Relaxed structures: Fm-3m NdTe(100) on P42/mnm FeGa3(001)

2 cells of NdTe(100) on 1 of FeGa3(001), with [010] along [100]; the film is strained by −2.7% and −2.7% in the plane and +0.6% along its normal. The learned potential PET-MAD placed the film on the substrate, for up to three pairs of terminations. DFT then relaxed up to 6 Å on each side of the interface, with the rest of the substrate held and the rest of the film rigid, and the same atoms of each slab alone.

The interface (14 Fe, 42 Ga, 8 Nd and 8 Te atoms), relaxed in r2SCAN+rVV10:
72
Lattice="6.1677 0 0 0 6.1677 0 0 0 48" pbc="T T F"
Ga 5.197 1.046 6.627
Ga 4.296 3.467 6.73
Ga 0.485 3.198 7.809
Ga 2.995 6.121 7.763
Fe 5.194 5.211 7.947
Fe 0.89 0.898 8.087
Ga 5.188 0.991 9.534
Ga 0.973 5.196 9.524
Ga 2.158 2.087 9.655
Ga 4.057 4.047 9.652
Fe 4.046 2.122 11.222
Ga 0.004 3.089 11.197
Fe 2.128 4.041 11.23
Ga 3.091 6.158 11.204
Ga 2.126 2.126 12.756
Ga 4.042 4.042 12.756
Ga 5.21 0.958 12.925
Ga 0.958 5.21 12.925
Ga 3.084 0 14.456
Fe 0.966 0.966 14.456
Ga 0 3.084 14.456
Fe 5.202 5.202 14.456
Ga 5.21 0.958 15.986
Ga 0.958 5.21 15.986
Ga 2.126 2.126 16.156
Ga 4.042 4.042 16.156
Ga 3.084 0 17.686
Fe 4.05 2.118 17.686
Ga 0 3.084 17.686
Fe 2.118 4.05 17.686
Ga 2.126 2.126 19.217
Ga 4.042 4.042 19.217
Ga 5.21 0.958 19.386
Ga 0.958 5.21 19.386
Ga 3.084 0 20.917
Fe 0.966 0.966 20.917
Ga 0 3.084 20.917
Fe 5.202 5.202 20.917
Ga 5.21 0.958 22.447
Ga 0.958 5.21 22.447
Ga 2.126 2.126 22.617
Ga 4.042 4.042 22.617
Fe 4.055 2.115 24.15
Fe 2.116 4.047 24.146
Ga 6.161 3.1 24.2
Ga 3.079 6.155 24.188
Ga 2.101 2.077 25.604
Ga 4.039 4.037 25.705
Ga 5.201 0.934 25.831
Ga 0.996 5.178 25.923
Fe 5.209 5.2 27.398
Fe 1.03 0.976 27.462
Ga 0.114 3.16 27.562
Ga 2.947 5.734 27.694
Ga 2.794 2.358 28.169
Ga 5.035 1.029 28.57
Nd 4.526 3.965 30.043
Nd 1.367 0.741 30.371
Te 1.417 3.848 31.249
Te 4.481 0.823 31.434
Nd 1.463 3.885 34.441
Te 1.475 0.801 34.469
Nd 4.564 0.798 34.536
Te 4.547 3.882 34.516
Te 4.545 0.805 37.599
Te 1.461 3.889 37.599
Nd 1.46 0.805 37.845
Nd 4.544 3.889 37.845
Nd 4.538 0.813 40.703
Nd 1.454 3.897 40.703
Te 1.455 0.812 41.264
Te 4.539 3.896 41.264

The slab of P42/mnm FeGa3(001) alone (14 Fe and 42 Ga atoms), relaxed in r2SCAN+rVV10:
56
Lattice="6.1677 0 0 0 6.1677 0 0 0 35.84" pbc="T T F"
Ga 5.197 1.046 6.862
Ga 4.296 3.467 6.966
Ga 0.485 3.198 8.045
Ga 2.995 6.121 7.999
Fe 5.194 5.211 8.183
Fe 0.89 0.898 8.323
Ga 5.188 0.991 9.77
Ga 0.973 5.196 9.76
Ga 2.158 2.087 9.891
Ga 4.057 4.047 9.889
Ga 0.004 3.089 11.433
Ga 3.091 6.158 11.44
Fe 4.046 2.122 11.458
Fe 2.128 4.041 11.466
Ga 2.126 2.126 12.992
Ga 4.042 4.042 12.992
Ga 5.21 0.958 13.161
Ga 0.958 5.21 13.161
Ga 3.084 0 14.692
Fe 0.966 0.966 14.692
Ga 0 3.084 14.692
Fe 5.202 5.202 14.692
Ga 5.21 0.958 16.222
Ga 0.958 5.21 16.222
Ga 2.126 2.126 16.392
Ga 4.042 4.042 16.392
Ga 3.084 0 17.922
Fe 4.05 2.118 17.922
Ga 0 3.084 17.922
Fe 2.118 4.05 17.922
Ga 2.126 2.126 19.453
Ga 4.042 4.042 19.453
Ga 5.21 0.958 19.622
Ga 0.958 5.21 19.622
Ga 3.084 0 21.153
Fe 0.966 0.966 21.153
Ga 0 3.084 21.153
Fe 5.202 5.202 21.153
Ga 5.21 0.958 22.683
Ga 0.958 5.21 22.683
Ga 2.126 2.126 22.853
Ga 4.042 4.042 22.853
Fe 4.051 2.116 24.382
Ga 0.003 3.095 24.395
Fe 2.125 4.04 24.387
Ga 3.065 6.162 24.397
Ga 2.123 2.113 25.941
Ga 4.075 4.011 25.939
Ga 5.156 0.964 26.044
Ga 1.002 5.16 26.134
Fe 5.281 5.297 27.511
Fe 0.923 0.958 27.67
Ga 3.001 5.714 27.749
Ga 0.009 3.154 27.814
Ga 2.685 1.868 28.881
Ga 5.08 0.973 28.967

The strained slab of Fm-3m NdTe(100) alone (8 Nd and 8 Te atoms), relaxed in r2SCAN+rVV10:
16
Lattice="6.1677 0 0 0 6.1677 0 0 0 24" pbc="T T F"
Te 4.553 0.811 6.741
Te 1.469 3.895 6.741
Nd 1.469 0.811 7.471
Nd 4.553 3.895 7.471
Nd 4.552 0.81 9.973
Nd 1.469 3.894 9.973
Te 1.468 0.811 10.592
Te 4.553 3.894 10.592
Te 4.554 0.808 13.523
Te 1.47 3.892 13.523
Nd 1.469 0.808 13.769
Nd 4.552 3.892 13.769
Nd 4.547 0.816 16.627
Nd 1.463 3.9 16.627
Te 1.464 0.815 17.188
Te 4.547 3.899 17.188

The interface (14 Fe, 42 Ga, 8 Nd and 8 Te atoms), relaxed in r2SCAN+rVV10:
72
Lattice="6.1677 0 0 0 6.1677 0 0 0 48" pbc="T T F"
Ga 2.208 2.197 6.528
Ga 3.964 3.948 6.533
Ga 0.009 3.088 7.701
Ga 3.071 6.151 7.71
Fe 0.884 0.885 7.915
Fe 5.279 5.283 7.91
Ga 5.145 1.02 9.384
Ga 1.008 5.152 9.399
Ga 2.113 2.107 9.564
Ga 4.065 4.058 9.57
Fe 4.043 2.126 11.122
Ga 0.001 3.076 11.117
Fe 2.124 4.043 11.124
Ga 3.086 6.166 11.116
Ga 2.126 2.126 12.658
Ga 4.042 4.042 12.658
Ga 5.21 0.958 12.828
Ga 0.958 5.21 12.828
Ga 3.084 0 14.358
Fe 0.966 0.966 14.358
Ga 0 3.084 14.358
Fe 5.202 5.202 14.358
Ga 5.21 0.958 15.889
Ga 0.958 5.21 15.889
Ga 2.126 2.126 16.058
Ga 4.042 4.042 16.058
Ga 3.084 0 17.589
Fe 4.05 2.118 17.589
Ga 0 3.084 17.589
Fe 2.118 4.05 17.589
Ga 2.126 2.126 19.119
Ga 4.042 4.042 19.119
Ga 5.21 0.958 19.289
Ga 0.958 5.21 19.289
Ga 3.084 0 20.819
Fe 0.966 0.966 20.819
Ga 0 3.084 20.819
Fe 5.202 5.202 20.819
Ga 5.21 0.958 22.35
Ga 0.958 5.21 22.35
Ga 2.126 2.126 22.519
Ga 4.042 4.042 22.519
Fe 4.055 2.114 24.047
Fe 2.115 4.054 24.047
Ga 3.085 0 24.08
Ga 0.001 3.084 24.08
Ga 2.127 2.125 25.551
Ga 4.044 4.042 25.551
Ga 5.19 0.98 25.815
Ga 0.981 5.188 25.814
Fe 0.984 0.981 27.282
Fe 5.189 5.186 27.281
Ga 3.087 0.001 27.391
Ga 0.001 3.083 27.391
Ga 2.195 2.194 28.732
Ga 3.977 3.977 28.733
Nd 0.014 6.158 29.715
Te 0.015 3.071 31.334
Te 3.1 6.155 31.333
Nd 3.098 3.071 31.555
Nd 0.022 3.064 34.425
Nd 3.107 6.148 34.425
Te 0.023 6.147 34.683
Te 3.106 3.064 34.762
Te 0.024 3.063 37.735
Te 3.107 6.147 37.735
Nd 3.106 3.063 37.981
Nd 0.022 6.147 37.981
Nd 0.017 3.071 40.839
Nd 3.101 6.155 40.839
Te 3.101 3.07 41.4
Te 0.017 6.154 41.4

The slab of P42/mnm FeGa3(001) alone (14 Fe and 42 Ga atoms), relaxed in r2SCAN+rVV10:
56
Lattice="6.1677 0 0 0 6.1677 0 0 0 35.84" pbc="T T F"
Ga 2.208 2.197 6.857
Ga 3.964 3.948 6.862
Ga 0.009 3.088 8.03
Ga 3.071 6.151 8.039
Fe 0.884 0.885 8.243
Fe 5.279 5.283 8.239
Ga 5.145 1.02 9.713
Ga 1.008 5.152 9.728
Ga 2.113 2.107 9.893
Ga 4.065 4.058 9.899
Ga 0.001 3.076 11.446
Ga 3.086 6.166 11.445
Fe 4.043 2.126 11.451
Fe 2.124 4.043 11.454
Ga 2.126 2.126 12.987
Ga 4.042 4.042 12.987
Ga 5.21 0.958 13.157
Ga 0.958 5.21 13.157
Ga 3.084 0 14.687
Fe 0.966 0.966 14.687
Ga 0 3.084 14.687
Fe 5.202 5.202 14.687
Ga 5.21 0.958 16.218
Ga 0.958 5.21 16.218
Ga 2.126 2.126 16.387
Ga 4.042 4.042 16.387
Ga 3.084 0 17.918
Fe 4.05 2.118 17.918
Ga 0 3.084 17.918
Fe 2.118 4.05 17.918
Ga 2.126 2.126 19.448
Ga 4.042 4.042 19.448
Ga 5.21 0.958 19.618
Ga 0.958 5.21 19.618
Ga 3.084 0 21.148
Fe 0.966 0.966 21.148
Ga 0 3.084 21.148
Fe 5.202 5.202 21.148
Ga 5.21 0.958 22.679
Ga 0.958 5.21 22.679
Ga 2.126 2.126 22.848
Ga 4.042 4.042 22.848
Ga 3.084 0 24.379
Fe 4.045 2.123 24.381
Ga 0 3.084 24.379
Fe 2.122 4.046 24.381
Ga 2.111 2.111 25.925
Ga 4.056 4.057 25.925
Ga 5.115 1.052 26.153
Ga 1.051 5.116 26.152
Fe 0.869 0.869 27.588
Fe 5.298 5.299 27.588
Ga 3.083 0 27.849
Ga -0.001 3.084 27.849
Ga 2.217 2.218 28.928
Ga 3.95 3.95 28.928
